Relaxed surfaces of La4Zn2O (I4/mmm)

Miller indices refer to the conventional cell with roughly a = 5.1 Å, c = 14.9 Å. A slab's termination, or an adsorbate's site, needn't be the most stable one. Unless it was free, the lattice is the bulk crystal's, which may come from another functional.

A (105) slab (20 La, 5 O and 10 Zn atoms), relaxed in r2SCAN+rVV10 with the first 14 atoms held:
35
Lattice="5.0356 0 0 -2.5178 14.5701 0 0 0 27.2936" pbc="T T F"
La 0 13.912 11.868
La 2.518 2.875 12.931
Zn 2.518 8.679 12.89
O 0 11.736 13.136
La 2.518 11.736 13.136
La 0 6.028 13.341
Zn 0 0.224 13.382
La 0 9.561 14.403
Zn 2.518 4.328 15.425
La 0 13.094 15.466
O 0 7.385 15.671
La 2.518 7.385 15.671
La 0 1.677 15.876
Zn 2.518 10.443 15.917
Zn 0 2.507 7.779
La 0 6.021 7.827
O 2.518 5.908 8.331
La 2.518 10.875 8.31
Zn 0 8.95 8.419
La 2.518 0.198 8.48
La 2.518 3.711 9.247
La 2.518 7.287 10.243
Zn 2.518 13.087 10.241
O 2.518 1.506 10.573
La 0 1.588 10.633
Zn 0 4.68 10.717
La 0 10.304 10.962
La 0 5.214 16.942
La 0 8.726 17.821
O 0 2.831 18.071
La 2.518 12.268 18.088
Zn 0 14.478 18.177
La 2.518 3.201 18.326
Zn 2.518 6.501 18.495
La 0 0.962 19.475

A (114) slab (20 La, 5 O and 10 Zn atoms), relaxed in r2SCAN+rVV10 with the first 14 atoms held:
35
Lattice="7.1214 0 0 3.5607 10.2234 0 0 0 27.7372" pbc="T T F"
Zn 3.561 9 11.595
Zn 7.121 4.006 11.71
La 5.341 6.503 11.652
La 8.902 6.503 11.652
La 7.121 9.678 12.253
O 3.561 5.263 12.929
La 7.121 0.848 13.606
Zn 7.121 6.519 14.149
La 1.78 4.023 14.207
La 5.341 4.023 14.207
Zn 3.561 1.526 14.264
La 3.561 7.197 14.808
O 7.121 2.782 15.484
La 7.121 8.591 16.161
O 3.561 10.182 8.46
La 7.121 5.668 8.73
La 5.37 8.845 8.904
La 8.873 8.845 8.904
Zn 3.561 6.135 9.133
Zn 3.561 1.07 9.345
La 7.121 1.719 9.805
O 7.121 7.612 10.265
La 3.561 3.381 11.119
La 1.744 1.45 16.717
La 5.377 1.45 16.717
Zn 3.561 3.938 16.746
Zn 3.561 9.16 17.034
La 7.121 4.614 17.321
O 3.561 0.303 18.059
La 3.561 6.294 18.392
Zn 7.121 6.948 19.129
Zn 7.121 1.782 19.283
La 5.429 9.416 19.522
La 8.814 9.416 19.522
La 3.561 2.334 19.602

A (217) slab (56 La, 14 O and 28 Zn atoms), relaxed in r2SCAN+rVV10 with the first 36 atoms held:
98
Lattice="11.2599 0 0 2.252 21.534 0 0 0 26.3792" pbc="T T F"
La 9.008 6.783 11.216
La 10.134 17.55 11.216
O 2.252 3.297 11.655
La 7.882 3.297 11.655
O 3.378 14.064 11.655
La 9.008 14.064 11.655
La 7.882 10.579 12.095
La 9.008 21.346 12.095
Zn 10.134 1.28 12.17
Zn 11.26 12.047 12.17
La 11.26 4.121 12.423
La 12.386 14.888 12.423
Zn 1.126 6.963 12.675
La 4.504 8.431 12.75
Zn 2.252 17.73 12.675
La 5.63 19.198 12.75
La 3.378 4.946 13.19
O 9.008 4.946 13.19
La 4.504 15.713 13.19
O 10.134 15.713 13.19
La 2.252 1.46 13.629
La 3.378 12.227 13.629
Zn 5.63 2.928 13.705
Zn 6.756 13.695 13.705
La 6.756 5.77 13.957
La 7.882 16.537 13.957
Zn 7.882 8.612 14.209
Zn 9.008 19.379 14.209
La 11.26 10.08 14.284
La 12.386 20.847 14.284
O 4.504 6.594 14.724
La 10.134 6.594 14.724
O 5.63 17.361 14.724
La 11.26 17.361 14.724
La 9.008 3.109 15.164
La 10.134 13.876 15.164
La 4.065 20.662 7.766
Zn 3.412 2.194 8.108
La 5.684 0.141 8.34
Zn 5.316 14.762 8.279
La 6.649 11.473 8.389
La 6.675 3.551 8.46
La 8.305 14.688 8.461
O 2.323 21.397 8.864
La 9.03 0.788 9.18
O 12.325 10.875 9.249
La 10.132 11.573 9.188
La 6.7 18.169 9.224
Zn 9.857 19.6 9.192
Zn 8.284 9.033 9.297
La 5.573 7.598 9.536
Zn 10.043 3.919 9.553
Zn 11.296 14.721 9.604
La 2.296 5.022 9.767
La 2.428 12.654 9.821
La 3.244 16.376 9.784
O 7.926 12.552 10.015
O 6.761 1.62 10.051
La 1.113 1.723 10.144
Zn 5.664 21.041 10.372
La 1.402 9.15 10.602
Zn 4.615 10.442 10.559
La 2.124 19.837 10.753
La 4.48 2.327 10.939
La 5.618 13.302 10.91
Zn 5.581 5.184 11.097
Zn 6.761 16.113 11.137
Zn 1.121 4.545 15.242
Zn 2.301 15.474 15.282
La 3.402 18.331 15.44
La 2.264 7.357 15.469
La 5.758 0.821 15.626
Zn 3.267 10.217 15.82
La 6.48 11.508 15.778
Zn 4.47 21.152 16.007
La 6.769 18.935 16.235
O 12.381 19.038 16.328
O 11.216 8.107 16.364
La 4.638 4.282 16.595
La 5.454 8.004 16.559
La 5.586 15.636 16.612
Zn 7.846 5.937 16.775
La 2.309 13.061 16.843
Zn 9.099 16.74 16.826
O 6.816 9.784 17.13
Zn 10.858 11.626 17.082
Zn 9.285 1.058 17.188
La 1.182 2.49 17.156
La 9.01 9.085 17.191
La 10.112 19.87 17.2
O 7.811 20.796 17.515
La 10.837 5.971 17.918
La 12.467 17.107 17.919
La 1.233 9.186 17.99
La 2.198 20.517 18.039
Zn 2.566 5.896 18.101
Zn 4.47 18.465 18.272
La 6.069 21.53 18.613

A (110) slab (16 La, 4 O and 8 Zn atoms), relaxed in r2SCAN+rVV10 with the first 14 atoms held:
28
Lattice="7.1214 0 0 -3.5607 7.3351 0 0 0 28.1025" pbc="T T F"
La 1.78 0 11.381
La 5.341 0 11.381
O 3.561 0 13.161
Zn 0 1.751 13.161
La 3.561 2.696 13.161
La 0 4.639 13.161
Zn 3.561 5.584 13.161
La 1.78 0 14.941
La 5.341 0 14.941
O 0 0 16.722
Zn 3.561 1.751 16.722
La 0 2.696 16.722
La 3.561 4.639 16.722
Zn 0 5.584 16.722
La 1.668 0 7.812
La 5.454 0 7.812
Zn 3.561 1.648 9.481
Zn 0 5.687 9.481
O 0 0 9.565
La 0 2.726 9.797
La 3.561 4.609 9.797
La 1.722 0 18.511
La 5.399 0 18.511
Zn 0 1.994 20.055
Zn 3.561 5.341 20.055
O 3.561 0 20.172
La 3.561 2.343 20.246
La 0 4.992 20.246

A (215) slab (48 La, 12 O and 24 Zn atoms), relaxed in r2SCAN+rVV10 with the first 30 atoms held:
84
Lattice="10.8257 0 0 -0.8858 19.235 0 0 0 26.3586" pbc="T T F"
La 9.069 6.84 11.393
La 3.213 16.458 11.393
La 7.828 3.448 12.141
Zn 1.187 7.314 12.113
La 1.972 13.065 12.141
Zn 6.157 16.931 12.113
La 0.586 4.311 12.286
O 8.483 9.12 12.286
La 5.556 13.929 12.286
O 2.628 18.738 12.286
La 4.169 5.175 12.431
La 9.139 14.793 12.431
Zn -0.015 1.309 12.459
Zn 4.954 10.926 12.459
La 2.928 1.783 13.179
La 7.898 11.4 13.179
Zn 5.871 2.257 13.899
La 6.656 8.008 13.928
Zn 0.015 11.874 13.899
La 0.801 17.625 13.928
O 2.342 4.063 14.073
La 10.24 8.871 14.073
O 7.312 13.68 14.073
La 4.384 18.489 14.073
La 8.854 0.118 14.217
Zn 9.639 5.869 14.246
La 2.998 9.735 14.217
Zn 3.783 15.486 14.246
La 1.757 6.343 14.966
La 6.727 15.96 14.966
La -0.522 17.175 7.803
La 2.382 14.542 8.513
La 8.294 5.033 8.625
Zn 2.927 17.545 8.564
Zn 9.749 8.028 8.766
La 9.539 13.451 8.897
O 9.835 18.986 8.933
Zn 7.269 2.178 9.106
La 4.647 3.799 9.074
La 0.89 5.56 9.134
Zn 1.385 11.761 9.064
La 5.902 15.469 9.098
O 4.877 9.683 9.341
La 10.239 2.182 9.398
La 4.442 11.942 9.414
La 6.954 9.335 10.238
Zn 2.307 2.792 10.352
La 3.324 8.494 10.381
Zn 7.326 12.473 10.382
O 3.861 14.216 10.425
O 9.716 4.516 10.453
Zn 6.167 6.249 10.532
Zn 0.307 15.855 10.451
La 0.963 18.99 10.497
La 8.175 18.21 10.571
La 5.432 0.529 10.728
La -0.343 10.247 10.874
La 0.343 2.936 15.485
La 5.393 12.653 15.631
Zn 4.659 6.934 15.826
La 1.765 14.208 15.787
O 1.11 8.667 15.906
La 8.977 13.428 15.862
Zn 9.633 16.563 15.908
O 6.079 18.202 15.933
Zn 3.5 0.71 15.976
La 7.501 4.689 15.978
Zn 8.519 10.39 16.007
La 3.871 3.848 16.121
La 6.384 1.241 16.944
O 5.949 3.5 17.018
La 0.587 11.001 16.96
La 9.936 7.623 17.225
Zn 9.441 1.421 17.295
La 6.178 9.384 17.285
Zn 3.556 11.005 17.253
La 4.038 16.949 17.261
O 0.105 13.432 17.426
La 0.401 18.967 17.462
Zn 1.077 5.155 17.592
La 2.531 8.15 17.733
Zn 7.013 14.872 17.794
La 7.558 17.876 17.846
La -0.364 15.243 18.556

A (217) slab (28 La, 7 O and 14 Zn atoms), relaxed in r2SCAN+rVV10 with the first 18 atoms held:
49
Lattice="10.8257 0 0 -1.1712 11.1989 0 0 0 26.1271" pbc="T T F"
Zn 4.954 5.047 11.14
La 3.143 8.254 11.216
O 7.312 1.897 11.655
La 6.727 7.496 11.655
La -0.515 6.739 12.095
Zn 8.499 9.946 12.17
La 5.556 10.77 12.423
Zn 3.783 0.396 12.675
La 1.972 3.603 12.75
La 5.556 2.845 13.19
O 4.97 8.445 13.19
La 9.139 2.088 13.629
Zn 7.328 5.295 13.705
La 4.384 6.119 13.957
Zn 1.441 6.944 14.209
La -0.371 10.15 14.284
O 3.799 3.794 14.724
La 3.213 9.393 14.724
La 0.587 1.994 7.788
Zn 8.196 3.173 8.087
La 10.012 5.663 8.334
La 6.55 6.31 8.443
O 0.124 0.135 8.865
La 9.047 8.935 9.173
Zn 1.008 7.807 9.307
La 2.697 4.908 9.42
Zn 5.831 9.571 9.545
La 5.375 1.761 9.757
O 8.442 6.564 10.032
La 8.944 0.934 10.133
Zn 0.037 3.468 10.435
La 1.732 0.072 10.692
La 7.94 4.211 10.913
La 6.794 8.673 15.145
Zn 6.156 0.625 15.216
La 3.215 1.475 15.453
La 9.537 5.235 15.7
Zn 0.236 2.155 15.911
O 1.573 10.322 16.373
La 5.778 4.188 16.517
La 2.208 4.629 16.535
Zn 4.011 7.193 16.782
Zn 8.826 10.003 17.031
La 8.125 1.284 17.146
O 0.328 5.84 17.13
La 0.744 8.078 17.182
La 3.78 10.205 17.868
La 1.597 0.352 18.03
Zn 4.625 1.956 18.138

A (102) slab (20 La, 5 O and 10 Zn atoms), relaxed in r2SCAN+rVV10 with the first 11 atoms held:
35
Lattice="5.0356 0 0 0 17.7945 0 0 0 25.9254" pbc="T T F"
La 0 9.871 11.437
Zn 2.518 14.963 11.878
Zn 0 1.753 11.971
La 2.518 6.845 12.413
La 2.518 3.197 12.963
O 0 12.094 12.963
La 2.518 12.094 12.963
La 2.518 17.344 13.512
Zn 0 4.641 13.954
Zn 2.518 9.226 14.047
La 0 14.317 14.489
Zn 0 3.427 8.158
La 2.518 5.634 8.679
La 2.518 9.377 8.844
La 2.518 15.089 8.754
O 0 15.227 9.097
Zn 0 7.469 9.544
La 2.518 2.09 9.57
Zn 2.518 12.086 9.889
La 0 17.112 10.499
La 0 13.48 10.832
La 0 4.624 10.861
O 2.518 4.664 10.875
O 2.518 1.73 15.051
La 0 1.77 15.065
La 0 10.709 15.094
La 0 7.077 15.426
Zn 2.518 12.103 16.037
La 2.518 4.304 16.355
Zn 0 16.72 16.381
O 0 8.962 16.828
La 2.518 14.812 17.081
La 2.518 0.761 17.246
La 2.518 9.1 17.172
Zn 0 2.967 17.768
